Relaxed structures from a DFT study of atomic O adsorbed on Si0.5Ge0.5(100), with OH on each dimer's Si and H on its Ge, on alternate sides of the row

They can include metastable forms and reference structures, such as a clean host or a free molecule. Learned potentials proposed many of the starting structures, and made any amorphous part.

A slab (Ge28H24O5Si28), relaxed in r2SCAN+rVV10 with the first 32 atoms held:
85
Lattice="11.0667 0 0 0 11.0667 0 0 0 28" pbc="T T F"
H 3.598 0.842 5.015
H 9.121 0.841 5.006
H 4.704 1.916 5.021
H 10.257 1.954 5.036
H 0.807 3.582 5.037
H 6.372 3.599 5.017
H 1.93 4.685 5.029
H 7.483 4.721 5.046
H 9.133 6.326 5.044
H 3.584 6.371 5
H 4.724 7.489 5.036
H 10.237 7.505 5.044
H 0.831 9.102 5.049
H 6.342 9.119 5.042
H 1.928 10.234 5.017
H 7.467 10.225 5.018
Ge 2.767 0 5.959
Ge 8.3 0 5.959
Si 0 2.767 5.959
Ge 5.533 2.767 5.959
Ge 2.767 5.533 5.959
Si 8.3 5.533 5.959
Si 0 8.3 5.959
Si 5.533 8.3 5.959
Si 1.383 1.383 7.343
Ge 6.917 1.383 7.343
Si 4.15 4.15 7.343
Ge 9.683 4.15 7.343
Si 1.383 6.917 7.343
Si 6.917 6.917 7.343
Ge 4.15 9.683 7.343
Ge 9.683 9.683 7.343
Si 2.72 2.811 8.677
Si 0.04 5.52 8.714
Ge 5.54 5.526 8.722
Ge 2.766 8.265 8.74
Si 8.261 8.298 8.685
Si 5.546 11.054 8.702
Ge 0 0.045 8.76
Ge 8.326 2.749 8.791
Ge 4.114 1.381 9.977
Ge 9.642 6.895 10.016
Si 1.404 9.689 10.04
Si 1.368 4.139 10.141
Si 6.923 4.159 10.084
Ge 6.917 9.684 10.134
Si 9.719 1.411 10.22
Ge 4.184 6.912 10.227
Si 2.763 11.051 11.345
Ge 5.531 2.748 11.377
Si 8.237 5.55 11.414
Ge 0.005 8.317 11.359
Si 0.022 2.785 11.583
Ge 2.747 5.487 11.627
Si 5.553 8.346 11.606
Ge 8.351 11.057 11.605
Si 1.436 1.28 12.79
Si 4.074 9.757 12.816
Ge 6.83 1.383 12.923
Ge 9.607 4.24 12.89
Ge 1.297 6.972 12.93
Si 7.058 7.016 12.868
Si 9.824 9.654 12.878
Ge 4.165 3.982 12.956
Si 4.994 0.4 14.111
Ge 3.223 2.094 14.132
O 6.229 6.246 14.078
Ge 8.886 7.879 14.113
Ge 2.258 8.882 14.11
Si 0.51 10.618 14.062
Ge 7.798 3.217 14.2
Si 10.53 6.058 14.152
Si 5.866 4.696 14.439
H 8.411 8.246 15.527
H 2.796 2.462 15.565
H 8.281 2.755 15.59
H 2.666 8.544 15.556
O 5.376 10.912 15.627
O 0.021 11.061 15.586
O 10.872 5.525 15.685
H 0.585 0.624 16.045
O 5.294 4.606 15.977
H 5.953 0.401 16.157
H 0.315 6.117 16.244
H 5.891 4.853 16.688

A slab (Ge28H24O5Si28), relaxed in r2SCAN+rVV10 with the first 32 atoms held:
85
Lattice="11.0667 0 0 0 11.0667 0 0 0 28" pbc="T T F"
H 3.598 0.842 5.015
H 9.121 0.841 5.006
H 4.704 1.916 5.021
H 10.257 1.954 5.036
H 0.807 3.582 5.037
H 6.372 3.599 5.017
H 1.93 4.685 5.029
H 7.483 4.721 5.046
H 9.133 6.326 5.044
H 3.584 6.371 5
H 4.724 7.489 5.036
H 10.237 7.505 5.044
H 0.831 9.102 5.049
H 6.342 9.119 5.042
H 1.928 10.234 5.017
H 7.467 10.225 5.018
Ge 2.767 0 5.959
Ge 8.3 0 5.959
Si 0 2.767 5.959
Ge 5.533 2.767 5.959
Ge 2.767 5.533 5.959
Si 8.3 5.533 5.959
Si 0 8.3 5.959
Si 5.533 8.3 5.959
Si 1.383 1.383 7.343
Ge 6.917 1.383 7.343
Si 4.15 4.15 7.343
Ge 9.683 4.15 7.343
Si 1.383 6.917 7.343
Si 6.917 6.917 7.343
Ge 4.15 9.683 7.343
Ge 9.683 9.683 7.343
Si 2.72 2.812 8.676
Si 0.039 5.521 8.714
Ge 5.54 5.525 8.722
Ge 2.765 8.265 8.74
Si 8.263 8.298 8.685
Si 5.546 11.053 8.701
Ge 11.065 0.045 8.76
Ge 8.327 2.748 8.791
Ge 4.117 1.384 9.975
Ge 9.642 6.897 10.019
Si 1.402 9.689 10.039
Si 1.365 4.139 10.14
Si 6.925 4.158 10.084
Ge 6.92 9.685 10.135
Si 9.718 1.41 10.221
Ge 4.182 6.91 10.225
Si 2.759 11.057 11.337
Ge 5.54 2.741 11.379
Si 8.233 5.552 11.415
Ge 0.01 8.314 11.365
Si 0.017 2.789 11.583
Ge 2.745 5.483 11.627
Si 5.553 8.344 11.601
Ge 8.354 11.056 11.611
Si 1.434 1.285 12.788
Si 4.076 9.762 12.797
Ge 6.841 1.386 12.935
Ge 4.183 3.993 12.949
Ge 9.608 4.252 12.89
Ge 1.306 6.973 12.941
Si 7.056 7.019 12.871
Si 9.83 9.653 12.883
Si 5.005 0.399 14.104
Ge 3.236 2.095 14.113
O 6.225 6.26 14.089
Ge 8.883 7.882 14.118
Ge 2.269 8.889 14.107
Si 0.516 10.621 14.066
Ge 7.8 3.225 14.209
Si 10.539 6.074 14.161
Si 5.872 4.715 14.457
H 8.408 8.252 15.53
O 0.031 -0.001 15.589
H 2.824 2.46 15.559
H 8.299 2.77 15.594
H 2.699 8.568 15.552
O 5.452 11.025 15.638
O 11.015 5.663 15.694
O 5.392 4.77 16.026
H 5.015 10.254 16.011
H 0.613 0.597 16.066
H 10.34 5.312 16.281
H 4.983 3.983 16.393
